Relaxed structures: P63/mmc WS2(0001) on R-3m CuAlO2(11-20)

6 cells of WS2(0001) on 2 of CuAlO2(11-20), with [1-210] along [2-201]; the film is strained by +3.3% and +3.0% in the plane and −1.0% along its normal. The learned potential PET-MAD placed the film on the substrate, for up to three pairs of terminations. DFT then relaxed up to 6 Å on each side of the interface, with the rest of the substrate held and the rest of the film rigid, and the same atoms of each slab alone.

The interface (26 Al, 26 Cu, 52 O, 48 S and 24 W atoms), relaxed in r2SCAN+rVV10:
176
Lattice="-3.2728 5.6484 0 -6.5456 -5.6484 0 0 0 56" pbc="T T F"
O -6.728 -3.794 7.448
O -4.725 -1.868 7.444
O -5.091 1.855 7.448
O -3.089 3.781 7.444
Cu -4.908 -0.007 7.506
Cu -3.272 5.642 7.506
Al -6.545 2.819 7.695
Al -1.636 2.819 7.695
Al -5.729 -2.827 8.777
Al -4.092 2.822 8.777
O -7.311 -1.838 8.929
O -2.402 -1.838 8.929
O -7.417 1.834 8.931
O -2.507 1.834 8.931
Cu -7.366 -0.002 8.973
Cu -2.457 -0.002 8.973
O -6.56 -3.784 10.308
O -4.896 -1.866 10.307
Cu -9.817 -0.001 10.318
Cu -4.908 -0.001 10.318
O -4.924 1.864 10.308
O -3.26 3.783 10.307
Al -3.274 -2.825 10.375
Al -1.637 2.824 10.375
Al -5.729 -2.823 11.723
Al -4.092 2.825 11.723
O -7.361 -1.857 11.756
O -2.452 -1.857 11.756
Cu -7.363 -0.001 11.755
Cu -2.454 0 11.755
O -7.367 1.856 11.757
O -2.458 1.856 11.757
O -6.546 -3.786 13.165
Al -3.273 -2.824 13.165
O -4.909 -1.862 13.165
Cu -4.909 0 13.165
Cu 0 0 13.165
O -4.909 1.862 13.165
Al -1.636 2.824 13.165
O -3.273 3.786 13.165
Al -5.727 -2.824 14.583
O -7.364 -1.862 14.583
O -2.455 -1.862 14.583
Cu -7.364 0 14.583
Cu -2.455 0 14.583
O -7.364 1.862 14.583
O -2.455 1.862 14.583
Al -4.091 2.824 14.583
O -6.546 -3.786 16
Al -3.273 -2.824 16
O -4.909 -1.862 16
Cu -4.909 0 16
Cu 0 0 16
O -4.909 1.862 16
Al -1.636 2.824 16
O -3.273 3.786 16
Al -5.727 -2.824 17.417
O -7.364 -1.862 17.417
O -2.455 -1.862 17.417
Cu -7.364 0 17.417
Cu -2.455 0 17.417
O -7.364 1.862 17.417
O -2.455 1.862 17.417
Al -4.091 2.824 17.417
O -6.546 -3.786 18.834
Al -3.273 -2.824 18.834
O -4.909 -1.862 18.834
Cu -4.909 0 18.834
Cu 0 0 18.834
O -4.909 1.862 18.834
Al -1.636 2.824 18.834
O -3.273 3.786 18.834
O -7.359 -1.858 20.246
O -2.455 -1.856 20.243
Cu -7.363 0 20.24
Cu -2.454 0 20.236
O -7.367 1.857 20.246
O -2.453 1.856 20.244
Al -5.727 -2.824 20.274
Al -4.091 2.824 20.263
Al -8.178 -2.824 21.634
Al -3.276 -2.825 21.635
Cu -6.544 -5.647 21.683
O -6.553 -3.783 21.693
O -4.9 -1.866 21.691
Cu -4.909 -0.002 21.683
O -4.919 1.863 21.667
O -3.261 3.785 21.666
Cu -7.362 0 23.017
Cu -2.454 0 23.015
O -7.321 -1.832 23.073
O -2.41 -1.84 23.063
O -7.405 1.833 23.075
O -2.497 1.841 23.062
Al -5.727 -2.823 23.216
Al -4.09 2.825 23.165
Al -6.511 2.805 24.33
Al -1.669 2.846 24.329
O -6.741 -3.762 24.534
O -4.714 -1.883 24.524
Cu -4.862 -0.024 24.483
Cu -0.047 0.027 24.482
O -5.039 1.825 24.459
O -3.138 3.827 24.455
S -5.722 -2.833 27.15
S -7.374 -0.011 27.106
S -4.101 -0.008 27.124
S -0.815 -0.012 27.111
S -5.784 2.848 27.12
S -2.424 2.784 27.121
W -5.737 0.94 28.638
W -4.093 3.758 28.626
W -5.736 -4.717 28.658
W -7.356 -1.899 28.659
W -4.116 -1.877 28.677
W -2.454 0.916 28.661
S -5.739 -2.839 30.208
S -7.363 -0.005 30.177
S -4.108 0.012 30.193
S -0.819 -0.027 30.182
S -5.726 2.823 30.169
S -2.462 2.812 30.17
S -5.733 -4.72 33.288
S -7.37 -1.896 33.288
S -4.097 -1.896 33.288
S -5.733 0.928 33.288
S -2.46 0.928 33.288
S -4.097 3.753 33.288
W -5.733 -2.836 34.824
W -7.369 -0.012 34.824
W -4.096 -0.012 34.824
W -0.824 -0.012 34.824
W -5.733 2.812 34.824
W -2.46 2.812 34.824
S -5.734 -4.72 36.361
S -7.371 -1.895 36.361
S -4.098 -1.895 36.361
S -5.734 0.929 36.361
S -2.462 0.929 36.361
S -4.098 3.753 36.361
S -5.734 -2.837 39.439
S -7.371 -0.013 39.439
S -4.098 -0.013 39.439
S -0.825 -0.013 39.439
S -5.734 2.811 39.439
S -2.461 2.811 39.439
W -5.734 -4.721 40.973
W -7.37 -1.896 40.973
W -4.097 -1.896 40.973
W -5.734 0.928 40.973
W -2.461 0.928 40.973
W -4.097 3.752 40.973
S -5.734 -2.838 42.507
S -7.37 -0.014 42.507
S -4.097 -0.014 42.507
S -0.825 -0.014 42.507
S -5.734 2.81 42.507
S -2.461 2.81 42.507
S -5.729 -4.713 45.566
S -7.365 -1.889 45.566
S -4.093 -1.889 45.566
S -5.729 0.935 45.566
S -2.456 0.935 45.566
S -4.093 3.759 45.566
W -5.729 -2.832 47.102
W -7.366 -0.007 47.102
W -4.093 -0.007 47.102
W -0.82 -0.007 47.102
W -5.729 2.817 47.102
W -2.457 2.817 47.102
S -5.729 -4.715 48.639
S -7.366 -1.89 48.639
S -4.093 -1.89 48.639
S -5.729 0.934 48.639
S -2.457 0.934 48.639
S -4.093 3.758 48.639

The strained slab of P63/mmc WS2(0001) alone (48 S and 24 W atoms), relaxed in r2SCAN+rVV10:
72
Lattice="-3.2728 5.6484 0 -6.5456 -5.6484 0 0 0 34.56" pbc="T T F"
S -5.725 -2.84 6.526
S -7.362 -0.016 6.526
S -4.089 -0.016 6.526
S -0.816 -0.016 6.526
S -5.725 2.808 6.526
S -2.453 2.809 6.526
W -5.726 -4.723 8.057
W -7.362 -1.899 8.057
W -4.089 -1.899 8.057
W -5.726 0.925 8.057
W -2.453 0.925 8.057
W -4.089 3.749 8.057
S -5.725 -2.84 9.588
S -7.362 -0.016 9.588
S -4.089 -0.016 9.588
S -0.816 -0.016 9.588
S -5.725 2.809 9.588
S -2.453 2.809 9.588
S -5.726 -4.723 12.668
S -7.362 -1.899 12.668
S -4.089 -1.899 12.668
S -5.726 0.925 12.668
S -2.453 0.925 12.668
S -4.089 3.749 12.668
W -5.725 -2.84 14.204
W -7.362 -0.015 14.204
W -4.089 -0.015 14.204
W -0.816 -0.015 14.204
W -5.725 2.809 14.204
W -2.452 2.809 14.204
S -5.727 -4.723 15.741
S -7.363 -1.899 15.741
S -4.09 -1.899 15.741
S -5.727 0.925 15.741
S -2.454 0.926 15.741
S -4.09 3.75 15.741
S -5.727 -2.84 18.819
S -7.363 -0.016 18.819
S -4.09 -0.016 18.819
S -0.817 -0.016 18.819
S -5.727 2.808 18.819
S -2.454 2.808 18.819
W -5.726 -4.724 20.353
W -7.363 -1.9 20.353
W -4.09 -1.899 20.353
W -5.726 0.925 20.353
W -2.453 0.925 20.353
W -4.09 3.749 20.353
S -5.726 -2.841 21.887
S -7.362 -0.017 21.887
S -4.09 -0.017 21.887
S -0.817 -0.017 21.887
S -5.726 2.807 21.887
S -2.453 2.807 21.887
S -5.721 -4.716 24.946
S -7.358 -1.892 24.946
S -4.085 -1.892 24.946
S -5.721 0.932 24.946
S -2.449 0.932 24.946
S -4.085 3.756 24.946
W -5.722 -2.835 26.482
W -7.358 -0.011 26.482
W -4.085 -0.011 26.482
W -0.813 -0.011 26.482
W -5.722 2.814 26.482
W -2.449 2.814 26.482
S -5.722 -4.718 28.02
S -7.358 -1.893 28.02
S -4.085 -1.893 28.02
S -5.722 0.931 28.02
S -2.449 0.931 28.02
S -4.085 3.755 28.02
